Relaxed structures: amorphous SiO2/HfO2 with an oxide layer of 75% U and 25% Nd

Each slab has the added oxide between SiO2 below and HfO2 above. Learned potentials melted, quenched and relaxed it. DFT then relaxed only its middle, for up to 12 steps.

A slab (Hf24Nd2O117Si24U6), relaxed in r2SCAN:
173
Lattice="10.5 0 0 0 10.5 0 0 0 30" pbc="T T F"
O 9.397 2.346 5.089
O 0.727 4.237 5.123
O 8.346 4.826 5.096
Si 9.644 3.925 5.491
O 1.41 1.772 5.559
O 10.32 10.194 5.58
O 6.551 6.678 5.703
O 3.377 3.662 5.767
Si 10.37 1.303 5.875
Si 1.814 3.294 5.969
O 2.364 9.515 6.084
Si 7.235 5.285 6.213
O 4.699 8.564 6.308
O 6.019 4.172 6.358
Si 0.819 9.331 6.535
O 4.219 6.012 6.628
Si 5.361 7.169 6.695
Si 4.443 4.417 6.75
O 0.429 7.787 6.863
O 9.6 4.135 7.078
Si 3.451 9.07 7.212
O 9.992 1.498 7.457
O 1.483 3.366 7.567
O 7.773 5.666 7.722
O 0.869 9.965 8.035
O 2.749 7.837 8.05
Si 0.24 4.218 8.197
Si 1.226 7.245 8.212
O 5.928 7.349 8.223
O 4.053 10.207 8.215
O 4.112 3.984 8.275
O 0.948 5.666 8.308
Si 10.428 0.563 8.71
Si 7.167 6.583 8.916
O 9.048 10.443 9.275
O 6.413 0.469 9.427
Si 4.796 0.271 9.519
O 9.878 3.776 9.485
O 8.242 7.636 9.576
O 4.127 1.712 9.707
Si 3.774 3.278 9.684
O 0.751 7.782 9.664
O 0.776 1.241 9.895
Si 7.827 0.443 10.217
O 2.216 3.413 10.161
O 6.647 5.718 10.175
O 8.23 1.944 10.733
O 4.49 9.73 10.702
O 4.713 3.953 10.793
Si 9.214 3.263 10.887
Si 1.335 2.311 10.997
Si 8.405 8.208 11.088
Si 0.946 8.089 11.231
O 7.721 9.685 11.303
O 1.957 9.335 11.509
O 8.429 4.482 11.585
O 0.03 2.907 11.736
Si 7.213 5.534 11.687
O 9.9 8.398 11.703
Si 3.544 9.373 11.962
O 2.273 1.704 12.127
O 1.501 6.837 12.078
O 7.73 7.074 12.112
Si 4.643 4.196 12.385
O 3.892 7.868 12.452
O 6.084 4.949 12.706
O 3.447 5.217 12.658
Si 2.864 6.687 12.979
O 3.881 0.011 13.068
O 4.476 2.748 13.121
Si 3.356 1.54 13.32
O 10.493 1.238 14.012
O 0.634 4.24 14.24
O 2.623 6.878 14.536
Nd 8.36 8.535 14.523
O 8.253 4.522 14.593
O 2.796 1.628 14.816
O 7.522 0.032 14.959
O 6.908 6.763 15.036
O 10.477 9.324 15.197
O 4.463 4.89 15.328
O 10.419 6.57 15.52
U 0.583 0.956 15.673
U 10.173 4.482 15.722
U 6.644 4.985 15.682
O 9.073 2.359 15.991
O 4.616 8.094 16.041
O 6.178 3.063 16.211
U 3.618 6.671 16.428
O 1.141 2.866 16.491
U 7.499 1.25 16.575
Nd 3.503 3.03 16.645
O 8.725 8.065 16.84
O 2.314 5.274 17.049
U 0.086 8.111 16.985
O 1.632 0.26 17.113
O 5.808 0.43 17.133
O 8.858 5.006 17.095
O 1.97 8.069 17.103
O 9.189 0.146 17.215
O 5.616 5.802 17.305
O 3.681 1.507 18.801
O 7.518 1.576 18.793
O 0.191 6.721 18.828
O 3.806 4.129 18.878
O 0.245 9.329 18.927
O 0.277 4.231 19.008
O 7.211 4.184 19.005
O 3.716 6.682 18.951
O 3.749 9.46 18.965
O 7.257 9.555 19.088
Hf 5.443 0.036 19.188
O 0.28 1.368 19.161
O 7.308 6.671 19.166
Hf 2.018 0.114 19.26
Hf 9.063 0.1 19.34
Hf 2.028 5.293 19.273
Hf 8.945 5.31 19.292
Hf 5.564 5.39 19.354
Hf 3.792 2.727 20.473
Hf 0.271 2.794 20.524
Hf 7.263 2.759 20.492
Hf 0.253 7.95 20.544
Hf 3.737 8.028 20.5
Hf 7.259 8.081 20.544
O 2.074 3.86 20.719
O 8.995 3.865 20.744
O 1.977 9.12 20.72
O 5.465 9.112 20.733
O 5.541 1.325 20.803
O 5.494 3.866 20.785
O 9.065 9.108 20.784
O 2.123 1.325 20.942
O 1.96 6.561 20.907
O 8.937 1.351 20.977
O 5.447 6.615 20.978
O 9.131 6.553 20.969
O 0.263 2.475 22.623
O 3.769 2.471 22.62
O 7.269 2.473 22.621
O 0.261 7.726 22.635
O 3.768 7.722 22.633
O 7.27 7.724 22.634
O 0.271 5.199 22.828
O 3.771 5.197 22.824
O 7.272 5.198 22.826
O 0.27 10.446 22.821
O 3.77 10.444 22.818
O 7.271 10.444 22.821
Hf 2.02 1.06 23.104
Hf 5.522 1.059 23.104
Hf 9.02 1.062 23.106
Hf 2.021 6.312 23.118
Hf 5.523 6.311 23.117
Hf 9.02 6.315 23.121
Hf 0.271 3.723 24.21
Hf 3.771 3.722 24.207
Hf 7.272 3.721 24.209
Hf 0.27 8.979 24.216
Hf 3.771 8.978 24.213
Hf 7.271 8.977 24.215
O 2.02 2.429 24.575
O 5.521 2.428 24.576
O 9.019 2.429 24.581
O 2.024 4.87 24.641
O 5.521 4.869 24.639
O 9.022 4.87 24.642
O 2.018 7.683 24.588
O 5.52 7.682 24.589
O 9.018 7.683 24.596
O 2.022 10.125 24.635
O 5.519 10.124 24.636
O 9.021 10.126 24.638

A slab (Hf24Nd2O117Si24U6), relaxed in r2SCAN:
173
Lattice="10.5 0 0 0 10.5 0 0 0 30" pbc="T T F"
O 9.19 0.723 5.049
O 6.332 1.3 5.028
O 3.861 0.31 5.191
O 1.359 10.039 5.274
O 3.289 8.157 5.455
O 3.444 5.372 5.607
Si 7.74 1.018 5.802
Si 2.856 9.693 5.837
Si 10.483 0.13 5.92
Si 4.929 1.329 5.882
O 4.402 2.863 5.962
Si 3.821 6.833 6.234
O 5.456 6.79 6.251
O 7.414 4.981 6.521
O 1.947 3.514 6.607
Si 3.469 4.04 6.557
O 8.003 7.577 6.617
O 7.447 10.14 6.584
O 0.426 1.409 6.79
O 7.867 2.301 6.789
O 9.841 3.925 6.755
O 9.927 9.384 6.793
Si 6.879 6.454 6.946
Si 0.567 2.962 7.181
Si 8.284 3.799 7.217
Si 8.409 9.022 7.222
O 5.157 0.792 7.415
O 3.045 9.826 7.468
O 3.082 6.84 7.712
O 3.98 4.497 8.062
O 5.314 8.679 8.235
Si 4.472 10.071 8.241
O 6.716 6.516 8.565
O 0.556 2.949 8.799
O 8.104 3.951 8.808
O 8.279 9.181 8.814
Si 3.454 5.822 8.908
O 9.632 0.763 9.079
Si 5.803 7.53 9.427
Si 8.36 0.012 9.693
O 7.046 1.019 9.673
O 3.935 10.497 9.74
Si 0.141 1.787 9.803
O 4.54 6.586 9.821
O 2.252 5.554 9.962
O 1.428 0.981 10.279
Si 8.643 3.818 10.325
O 4.931 2.496 10.642
O 9.226 5.23 10.719
Si 2.743 0.223 10.848
Si 6.444 1.989 10.824
O 9.674 2.627 10.805
O 6.491 7.954 10.836
O 7.29 3.362 11.142
O 8.614 10.163 11.238
Si 2.245 5.389 11.579
O 2.324 9.377 11.625
O 2.853 3.889 11.836
O 3.236 1.244 12.04
Si 3.939 2.69 11.95
O 0.794 5.581 12.22
O 6.718 1.22 12.26
Si 9.666 5.618 12.256
O 3.26 6.364 12.423
O 9.033 7.112 12.403
O 4.843 9.422 12.437
Si 7.987 0.223 12.61
O 6.199 5.445 12.733
U 7.039 7.524 12.922
O 4.849 3.115 13.199
O 9.044 1.258 13.315
O 9.004 4.578 13.264
U 3.449 8.701 13.337
O 7.552 9.515 13.53
Nd 7.24 3.311 13.728
U 4.569 5.287 13.962
O 5.116 7.42 14.008
O 2.087 8.056 14.415
Si 9.99 0.996 14.643
O 7.524 7.073 14.556
O 0.575 10.3 14.554
O 0.151 2.443 15.01
O 5.873 4.602 15.188
O 6.085 1.542 15.255
O 3.213 5.626 15.319
O 3.382 10.066 15.422
O 8.906 0.67 15.814
U 1.675 9.539 16.278
Si 0.742 2.524 16.545
O 0.707 6.531 16.549
O 3.955 2.456 16.706
O 1.586 3.866 16.683
O 1.502 1.108 16.814
U 5.15 1.128 16.86
U 2.151 5.81 17.292
O 0.102 9.079 17.289
O 6.688 10.368 17.321
O 2.861 8.258 17.437
Hf 8.416 1.096 17.637
O 9.996 2.607 17.643
O 6.911 2.461 17.651
O 3.632 4.995 18.139
Nd 6.704 8.674 18.976
O 4.645 10.062 19.027
O 8.763 10.095 19.013
O 1.306 4.718 19.221
O 4.856 2.126 19.26
O 1.455 7.328 19.334
O 4.81 7.387 19.33
O 8.719 7.426 19.276
O 1.553 9.955 19.283
Hf 10.338 8.724 19.445
O 1.565 2.275 19.544
Hf 6.75 3.206 19.546
Hf 3.194 8.689 19.548
O 8.547 2.037 19.561
Hf 10.238 3.377 19.735
Hf 3.259 3.495 19.675
O 8.253 4.567 19.657
O 5.375 4.524 20.036
Hf 4.921 0.719 20.811
Hf 8.61 6.183 20.832
O 6.722 10.108 20.812
Hf 1.535 0.748 20.884
Hf 1.413 6.03 20.894
Hf 4.849 6.193 20.907
Hf 8.515 0.603 20.957
O 3.125 4.898 21.079
O 10.253 10.052 21.065
O 10.241 4.861 21.159
O 3.259 10.09 21.159
O 3.328 2.148 21.345
O 6.684 2.146 21.31
O 6.748 7.022 21.27
O 3.157 7.426 21.333
O 10.27 7.418 21.324
O 10.258 2.102 21.364
O 1.489 0.954 23.009
O 4.986 0.955 23.01
O 8.488 0.954 23.01
O 1.489 6.205 23.013
O 4.987 6.204 23.014
O 8.485 6.206 23.014
O 1.486 3.476 23.201
O 4.987 3.477 23.206
O 8.488 3.477 23.204
O 1.487 8.726 23.204
O 4.99 8.729 23.203
O 8.486 8.726 23.207
Hf 3.236 2.358 23.494
Hf 6.737 2.359 23.494
Hf 10.237 2.358 23.494
Hf 3.238 7.609 23.497
Hf 6.736 7.607 23.5
Hf 10.237 7.608 23.498
Hf 1.488 4.942 24.592
Hf 4.986 4.942 24.595
Hf 8.487 4.942 24.593
Hf 1.488 10.193 24.59
Hf 4.989 10.193 24.591
Hf 8.488 10.192 24.593
O 3.236 0.982 24.967
O 6.738 0.977 24.961
O 10.237 0.978 24.963
O 3.234 3.791 25.021
O 6.738 3.787 25.023
O 10.237 3.789 25.021
O 3.237 6.233 24.969
O 6.734 6.228 24.969
O 10.237 6.229 24.967
O 3.238 9.043 25.02
O 6.736 9.036 25.028
O 10.238 9.039 25.024

A slab (Hf24Nd2O117Si24U6), relaxed in r2SCAN:
173
Lattice="10.5 0 0 0 10.5 0 0 0 30" pbc="T T F"
O 3.067 4.83 5.151
O 4.667 7.1 5.219
O 5.625 4.54 5.271
O 2.52 8.545 5.346
O 5.421 1.825 5.532
O 1.335 2.779 5.561
O 0.708 10.421 5.603
Si 4.436 5.567 5.665
O 0.04 7.7 5.681
O 4.965 9.688 5.664
O 9.241 5.176 5.791
O 7.597 3.036 6.03
Si 4.02 8.399 5.955
O 3.071 0.876 6.052
Si 5.995 3.208 6.136
Si 1.106 8.886 6.063
Si 1.522 1.25 6.166
Si 2.011 4.146 6.193
Si 4.64 0.647 6.297
Si 10.241 6.297 6.459
O 1.077 5.396 6.647
Si 8.636 4.002 6.761
O 4.352 5.691 7.286
O 9.753 3.099 7.502
O 2.792 3.655 7.546
O 3.855 8.33 7.585
O 1.115 1.322 7.711
O 5.402 3.393 7.66
O 1.316 8.785 7.69
O 5.012 0.699 7.881
O 7.817 4.798 7.917
O 9.558 6.74 7.878
Si 4.153 4.334 8.145
Si 10.461 2.067 8.52
Si 2.661 8.774 8.607
Si 8.626 5.834 8.847
O 6.314 9.021 8.939
O 9.338 1.041 9.04
Si 5.78 0.034 9.154
O 2.666 10.251 9.232
O 7.446 6.747 9.452
O 6.947 1.025 9.577
O 4.146 4.597 9.718
O 0.552 2.723 9.869
O 2.661 7.743 9.851
O 3.523 2.13 9.987
O 9.383 5.215 10.147
Si 6.487 7.859 10.068
Si 8.355 1.14 10.295
Si 3.367 0.563 10.417
O 4.853 10.455 10.488
O 5.099 7.178 10.556
Si 4.286 3.332 10.705
O 5.808 3.047 11.044
Si 3.605 7.427 11.137
O 8.835 0.044 11.341
O 8.266 2.473 11.284
O 7.228 8.469 11.375
Si 9.106 5.299 11.748
O 2.562 0.625 11.789
O 2.978 6.106 11.855
Nd 1.117 2.595 11.963
Si 7.06 3.281 12.009
O 7.493 4.871 12.014
O 3.533 3.598 12.111
O 9.131 6.814 12.281
O 3.649 8.576 12.271
O 0.977 8.523 12.446
O 9.973 4.276 12.628
Si 7.971 7.881 12.697
Si 9.293 0.052 12.9
O 0.348 0.559 12.979
Si 3.171 4.976 12.983
U 2.073 9.57 13.362
O 8.739 9.078 13.475
O 5.708 0.661 13.599
O 6.571 3.253 13.587
O 1.819 4.428 13.631
O 6.846 7.137 13.618
O 8.45 1.172 13.796
O 4.358 5.381 14.013
Hf 6.457 5.324 14.219
O 3.162 0.085 14.546
U 6.682 1.153 14.974
Nd 0.047 4.771 15.042
O 8.22 5.028 15.126
O 0.102 6.987 15.198
O 0.7 9.591 15.186
O 3.378 7.944 15.295
O 5.729 9.695 15.84
O 2.486 4.839 16.183
O 5.91 5.417 16.188
O 8.506 9.109 16.222
O 7.753 1.727 16.404
U 3.584 6.299 16.425
U 10.234 8.508 16.411
U 4.029 9.855 16.538
O 5.025 1.533 16.553
Hf 7.781 5.101 17.091
O 9.386 3.768 17.197
O 1.825 7.179 17.317
O 2.389 9.991 17.256
O 9.054 6.691 17.42
O 4.741 7.708 17.44
O 9.849 0.25 18.106
Hf 8.947 2.158 18.329
O 6.95 3.599 18.327
O 4.482 0.104 18.658
U 5.405 2.065 18.667
O 3.775 3.008 18.677
O 3.656 5.73 18.807
O 7.155 1.04 18.96
O 7.056 6.085 18.966
O 0.232 5.519 19.299
Hf 1.779 6.912 19.304
Hf 5.198 7.136 19.404
Hf 9.095 7.053 19.407
O 0.166 2.117 19.498
O 0.282 8.327 19.502
O 8.057 8.678 19.502
O 3.302 8.145 19.809
Hf 0.152 0.066 19.915
O 8.709 3.34 20.177
Hf 7.133 4.544 20.426
O 5.482 3.305 20.487
Hf 0.231 3.934 20.535
Hf 3.611 4.348 20.477
O 5.617 8.693 20.52
Hf 3.808 9.927 20.504
Hf 7.162 10.087 20.489
O 2.007 0.265 20.763
O 2.054 3.256 20.79
O 5.348 5.819 20.94
O 8.974 0.446 20.955
O 5.41 0.694 20.965
O 2.163 5.846 20.999
O 8.745 5.871 20.992
O 0.206 4.603 22.599
O 3.703 4.601 22.601
O 7.203 4.602 22.599
O 0.204 9.853 22.597
O 3.703 9.851 22.598
O 7.205 9.852 22.596
O 0.206 1.88 22.792
O 3.705 1.879 22.793
O 7.204 1.879 22.791
O 0.205 7.129 22.793
O 3.705 7.128 22.796
O 7.206 7.128 22.791
Hf 1.954 0.766 23.082
Hf 5.454 0.766 23.081
Hf 8.955 0.766 23.081
Hf 1.954 6.015 23.084
Hf 5.454 6.015 23.084
Hf 8.955 6.016 23.083
Hf 0.205 3.351 24.182
Hf 3.705 3.351 24.183
Hf 7.205 3.351 24.182
Hf 0.205 8.602 24.182
Hf 3.706 8.601 24.183
Hf 7.205 8.601 24.18
O 1.956 2.204 24.607
O 5.455 2.205 24.606
O 8.954 2.204 24.605
O 1.952 4.646 24.559
O 5.454 4.647 24.558
O 8.954 4.644 24.555
O 1.955 7.455 24.608
O 5.456 7.456 24.606
O 8.955 7.454 24.607
O 1.952 9.896 24.556
O 5.455 9.897 24.555
O 8.953 9.895 24.553

A slab (Hf24Nd2O117Si24U6), relaxed in r2SCAN:
173
Lattice="10.5 0 0 0 10.5 0 0 0 30" pbc="T T F"
O 4.816 9.271 5.111
O 5.303 1.534 5.237
O 2.946 6.941 5.334
O 7.318 10.379 5.322
O 1.127 8.597 5.425
O 5.71 4.229 5.538
Si 5.718 0.02 5.685
O 1.994 0.681 5.755
O 5.503 6.865 5.819
Si 4.252 7.87 5.827
O 0.053 6.23 5.901
O 7.854 5.862 6.037
Si 1.434 7.113 6.02
O 9.991 10.393 6.028
Si 5.011 2.874 6.119
O 3.381 3.003 6.085
O 0.699 2.908 6.195
Si 8.499 0.38 6.334
O 8.59 2.023 6.312
Si 6.28 5.552 6.326
Si 1.025 9.971 6.254
Si 2.096 2.129 6.511
Si 9.253 5.872 6.869
Si 9.8 2.844 7.042
O 5.594 0.103 7.308
O 3.852 8.416 7.294
O 9.397 4.352 7.408
O 1.685 7.072 7.64
O 5.571 2.79 7.664
O 1.512 9.627 7.784
O 8.112 10.235 7.777
O 6.005 5.307 7.927
O 2.183 1.842 8.115
O 9.069 6.907 8.133
Si 2.499 8.381 8.175
O 10.091 1.973 8.378
Si 6.66 10.375 8.49
Si 5.738 3.947 8.803
O 7.007 8.742 9.139
Si 0.972 1.786 9.206
Si 8.505 8.02 9.243
O 9.654 9.146 9.537
O 4.351 3.882 9.681
O 3.007 8.396 9.68
O 6.354 0.798 9.759
O 6.943 3.856 9.891
O 0.764 0.5 10.134
O 1.161 2.98 10.241
O 0.401 5.403 10.53
O 8.778 7.127 10.599
Si 9.99 10.195 10.726
O 8.601 0.478 11.005
O 0.956 7.824 11.053
Si 10.251 6.751 11.174
Si 2.513 8.271 11.206
Si 7.041 0.765 11.265
Si 4.039 3.623 11.276
Si 1.109 4.164 11.287
Si 6.846 3.772 11.526
O 3.9 2.03 11.676
O 2.662 4.375 11.717
O 6.995 2.227 11.931
O 2.875 9.749 11.895
O 5.365 4.247 12.006
O 3.345 7.195 12.064
O 10.455 9.808 12.214
O 8.015 4.592 12.262
O 6.206 10.285 12.252
O 0.116 3.853 12.595
O 9.914 6.377 12.714
U 4.042 0.437 13.092
Si 9.375 4.898 13.071
O 1.358 8.201 13.813
Si 0.181 9.377 13.756
O 4.557 9.285 14.105
O 4.898 1.566 14.239
U 3.113 7.175 14.184
O 6.993 7.395 14.165
O 9.224 8.855 14.225
O 1.761 5.276 14.304
U 7.136 9.197 14.423
O 4.598 6.185 14.522
O 0.784 0.076 14.626
O 7.466 0.478 14.698
O 2.488 2.643 14.701
O 9.261 4.741 14.663
U 0.975 3.76 15.15
O 10.382 2.29 15.929
O 2.595 7.179 16.05
O 3.032 0.351 16.094
Nd 7.742 6.071 16.265
O 7.259 8.594 16.512
Hf 0.993 0.518 16.588
O 9.359 10.437 16.596
O 5.725 1.045 16.741
Nd 7.936 1.928 16.692
U 4.043 1.906 16.755
O 5.126 3.705 16.889
O 1.306 4.935 16.888
O 9.487 7.281 16.982
O 8.379 4.107 17.25
O 1.072 9.076 17.206
O 2.131 2.471 17.345
Hf 1.001 6.979 17.298
U 8.764 9.209 18.001
O 7.771 0.531 18.551
O 0.323 0.408 18.716
O 6.861 5.705 18.681
O 2.306 7.365 18.736
O 3.227 10.486 18.822
O 10.331 3.041 18.875
Hf 1.617 4.075 18.896
Hf 5.31 4.246 18.851
O 3.465 5.083 18.944
O 0.086 5.592 18.892
O 4.335 2.479 19.029
O 6.923 3.039 19.281
Hf 8.716 4.209 19.276
O 7.691 8.284 19.324
Hf 1.672 9.327 19.319
O 10.277 8.326 19.394
Hf 3.518 1.204 20.344
O 1.908 2.597 20.278
O 5.042 7.79 20.251
Hf 7.269 1.323 20.417
Hf 0.041 1.574 20.389
Hf 3.421 6.655 20.38
Hf 6.716 6.815 20.406
Hf 0.223 6.756 20.545
O 8.827 2.743 20.766
O 5.314 5.263 20.832
O 8.75 5.715 20.793
O 1.704 0.151 20.937
O 8.882 0.18 20.909
O 5.396 0.526 20.862
O 1.717 5.32 20.858
O 1.871 7.979 20.974
O 0.045 1.332 22.547
O 3.545 1.336 22.541
O 7.04 1.333 22.543
O 3.547 6.586 22.549
O 0.042 6.582 22.552
O 7.042 6.582 22.552
O 0.045 4.055 22.743
O 3.539 4.059 22.744
O 7.041 4.058 22.743
O 0.042 9.306 22.738
O 3.541 9.311 22.747
O 7.043 9.305 22.742
Hf 1.792 5.171 23.036
Hf 5.291 5.173 23.037
Hf 8.794 5.172 23.034
Hf 1.791 10.422 23.028
Hf 5.293 10.42 23.029
Hf 8.791 10.421 23.029
Hf 0.042 2.586 24.13
Hf 3.541 2.583 24.129
Hf 7.04 2.585 24.127
Hf 0.042 7.838 24.131
Hf 3.542 7.836 24.133
Hf 7.043 7.834 24.134
O 1.8 1.29 24.502
O 5.293 1.29 24.501
O 8.785 1.293 24.499
O 1.798 6.543 24.505
O 5.292 6.54 24.511
O 8.794 6.542 24.507
O 1.79 3.73 24.562
O 5.288 3.73 24.557
O 8.793 3.732 24.554
O 1.788 8.983 24.556
O 5.293 8.98 24.555
O 8.793 8.984 24.555

A slab (Hf24Nd2O117Si24U6), relaxed in r2SCAN:
173
Lattice="10.5 0 0 0 10.5 0 0 0 30" pbc="T T F"
O 5.42 7.312 5.15
O 3.835 1.949 5.151
O 4.566 9.791 5.233
O 7.179 9.641 5.311
O 4.214 4.76 5.398
O 2.009 0.063 5.585
O 0.617 8.298 5.642
O 9.753 10.49 5.643
O 2.869 7.014 5.689
Si 5.799 8.831 5.716
Si 3.579 0.453 5.794
O 0.619 5.64 5.777
Si 4.319 6.324 5.893
O 7.817 1.751 6
Si 3.627 3.347 5.997
Si 8.202 0.136 6.123
Si 0.658 9.84 6.139
O 2.006 3.444 6.175
Si 1.352 7.005 6.237
O 9.778 3.491 6.285
Si 0.667 4.243 6.607
Si 8.435 2.931 6.985
O 5.976 8.555 7.309
O 3.978 0.544 7.372
O 4.425 3.103 7.393
O 7.401 4.099 7.508
O 4.625 6.351 7.496
O 0.725 9.852 7.748
O 8.092 10.269 7.718
O 1.272 7.04 7.871
Si 4.677 1.736 8.231
O 0.771 4.534 8.206
Si 5.634 7.336 8.322
O 8.822 2.155 8.352
O 6.238 1.427 8.555
Si 7.875 5.151 8.737
O 9.316 5.969 8.682
Si 7.788 0.97 8.766
Si 0.44 5.958 8.82
O 6.863 6.361 8.772
Si 0.594 9.67 9.359
O 3.977 1.823 9.667
O 5.052 7.926 9.715
O 9.59 9.257 9.807
O 1.516 8.479 9.998
O 7.707 4.314 10.09
O 1.043 0.463 10.306
O 7.946 0.637 10.316
O 1.013 5.855 10.319
Si 8.468 9.718 10.893
O 5.028 10.226 10.918
O 7.222 8.712 10.99
Si 4.513 1.229 11.068
Si 5.582 8.698 11.057
Si 1.391 8.098 11.57
Si 1.658 0.479 11.817
Si 1.63 5.394 11.757
O 3.068 1.273 11.936
O 5.497 2.222 11.858
O 2.639 4.208 11.857
O 10.378 7.704 11.998
U 7.24 4.141 12.142
O 2.35 6.896 12.171
O 8.787 3.291 12.346
O 5.594 4.963 12.312
O 1.933 9.439 12.326
O 9.094 10.032 12.339
O 5.066 8.099 12.446
O 8.309 6.013 12.637
O 0.385 5.285 12.793
O 0.659 1.054 12.993
Si 9.791 6.497 12.956
Nd 4.024 3.289 13.317
Si 9.726 0.383 13.537
O 8.674 1.425 14.141
Nd 3.866 7.527 14.155
O 6.656 3.485 14.415
O 3.86 0.849 14.478
O 9.959 7.08 14.478
O 3.483 5.222 14.751
O 10.149 9.915 14.771
O 2.357 2.847 15.085
O 2.592 9.175 15.229
U 2.347 0.598 15.49
U 8.03 2.828 15.599
O 8.77 5.024 15.686
Si 2.557 4.332 15.754
O 6.222 1.321 15.944
O 5.453 8.979 15.919
O 1.121 5.027 15.989
O 9.601 2.537 16.428
U 10.022 6.252 16.377
Hf 9.877 9.501 16.671
O 0.982 0.285 16.887
O 0.64 7.758 16.921
O 8.594 7.762 17.08
U 5.777 10.391 17.085
O 8.267 0.121 17.162
O 3.228 4.059 17.192
O 3.685 0.741 17.331
O 3.674 7.129 17.436
O 7.304 3.527 17.517
O 9.499 5.7 18.704
O 6.324 1.181 18.75
O 1.611 5.724 18.943
O 4.417 9.334 18.868
O 9.671 9.319 18.895
O 1.554 2.181 19.042
O 6.993 5.948 19.038
O 7.027 9.125 19
Hf 2.759 3.925 19.054
Hf 8.167 4.151 19.101
U 3.021 7.431 19.083
Hf 8.348 7.525 19.137
O 1.879 9.311 19.099
Hf 8.335 0.404 19.222
O 9.063 2.27 19.233
Hf 3.045 0.577 19.311
O 4.065 2.516 19.642
O 4.11 5.352 19.637
Hf 5.713 1.987 20.54
Hf 0.341 5.692 20.529
Hf 5.688 9.227 20.532
Hf 0.449 9.296 20.541
Hf 0.232 2.268 20.561
Hf 5.757 5.876 20.571
O 9.804 7.479 20.623
O 6.725 3.893 20.737
O 4.55 7.554 20.689
O 4.479 0.38 20.843
O 9.764 0.438 20.786
O 9.654 4.096 20.753
O 1.87 7.457 20.914
O 7.094 0.437 21.015
O 1.769 0.497 21.023
O 1.721 4.006 20.988
O 7.079 7.527 21.023
O 0.641 2.216 22.662
O 5.887 2.232 22.66
O 0.645 5.719 22.663
O 5.89 5.722 22.661
O 0.638 9.225 22.656
O 5.888 9.219 22.653
O 8.42 5.72 22.85
O 3.165 9.224 22.848
O 3.165 2.226 22.86
O 8.415 2.225 22.855
O 3.168 5.723 22.856
O 8.412 9.221 22.86
Hf 2.05 0.473 23.142
Hf 7.303 0.474 23.142
Hf 2.052 3.974 23.148
Hf 7.299 3.974 23.145
Hf 2.053 7.474 23.14
Hf 7.301 7.469 23.142
Hf 4.636 2.225 24.246
Hf 9.886 2.221 24.244
Hf 4.638 5.724 24.246
Hf 9.886 5.719 24.243
Hf 4.636 9.223 24.236
Hf 9.889 9.22 24.241
O 0.679 0.469 24.616
O 5.929 0.475 24.609
O 0.679 3.969 24.618
O 5.93 3.976 24.62
O 0.68 7.476 24.61
O 5.93 7.474 24.613
O 3.489 0.472 24.668
O 8.739 0.474 24.669
O 3.489 3.977 24.677
O 8.738 3.974 24.672
O 3.489 7.477 24.667
O 8.739 7.466 24.669
